Relaxed crystal structures

MnTcO3 (R3c), relaxed in r2SCAN+U:
{"group": "R3c", "cell": {"a": 5.285, "c": 13.711}, "sites": [["Mn", "6a", 0, 0, 0.296], ["Tc", "6a", 0, 0, 0.0123], ["O", "18b", 0.0503, 0.344, 0.0882]]}

MnO (P63mc), relaxed in r2SCAN+U:
{"group": "P6_3mc", "cell": {"a": 3.363, "c": 5.43}, "sites": [["Mn", "2b", "1/3", "2/3", 0], ["O", "2b", "1/3", "2/3", 0.3781]]}

MnRu2O6 (P42/mnm), relaxed in r2SCAN+U:
{"group": "P4_2/mnm", "cell": {"a": 4.52, "c": 9.086}, "sites": [["Mn", "2a", 0, 0, 0], ["Ru", "4e", 0, 0, 0.3334], ["O", "4f", 0.2998, 0.2998, 0], ["O", "8j", 0.3013, 0.3013, 0.3311]]}
